Relaxed crystal structures

Ti2Mn3Si (P63/mmc), relaxed in r2SCAN:
{"group": "P6_3/mmc", "cell": {"a": 4.847, "c": 7.959}, "sites": [["Ti", "4f", "1/3", "2/3", 0.062], ["Mn", "6h", 0.8288, 0.6576, 0.25], ["Si", "2a", 0, 0, 0]]}

MnSb3 (Im-3), relaxed in r2SCAN:
{"group": "Im-3", "cell": {"a": 9.624}, "sites": [["Mn", "8c", 0.25, 0.25, 0.25], ["Sb", "24g", 0, 0.1492, 0.3467]]}

MnSb3 (Im-3), relaxed in r2SCAN:
{"group": "Im-3", "cell": {"a": 9.353}, "sites": [["Mn", "8c", 0.25, 0.25, 0.25], ["Sb", "24g", 0, 0.1546, 0.337]]}

La2Mn3ZnGe4 (P-4m2), relaxed in r2SCAN:
{"group": "P-4m2", "cell": {"a": 4.228, "c": 11.018}, "sites": [["La", "2g", 0, 0.5, 0.251], ["Mn", "1a", 0, 0, 0], ["Mn", "1b", 0.5, 0.5, 0], ["Mn", "1c", 0.5, 0.5, 0.5], ["Zn", "1d", 0, 0, 0.5], ["Ge", "2g", 0, 0.5, 0.6298], ["Ge", "2g", 0, 0.5, 0.8698]]}

La2Mn3ZnGe4 (P42/mcm), relaxed in r2SCAN:
{"group": "P4_2/mcm", "cell": {"a": 5.987, "c": 10.986}, "sites": [["La", "4i", 0.2482, 0.2482, 0], ["Zn", "2b", 0, 0, 0.25], ["Mn", "2d", 0.5, 0.5, 0.25], ["Mn", "4e", 0, 0.5, 0.25], ["Ge", "8o", 0.2517, 0.2517, 0.3806]]}

Hf2Mn3Ge (P63/mmc), relaxed in r2SCAN:
{"group": "P6_3/mmc", "cell": {"a": 5.222, "c": 8.174}, "sites": [["Hf", "4f", "1/3", "2/3", 0.0565], ["Mn", "6h", 0.8282, 0.6564, 0.25], ["Ge", "2a", 0, 0, 0]]}

Mn5Ga3 (P4/mmm), relaxed in r2SCAN:
{"group": "P4/mmm", "cell": {"a": 3.932, "c": 7.256}, "sites": [["Mn", "1a", 0, 0, 0], ["Mn", "4i", 0, 0.5, 0.2526], ["Ga", "1c", 0.5, 0.5, 0], ["Ga", "1b", 0, 0, 0.5], ["Ga", "1d", 0.5, 0.5, 0.5]]}
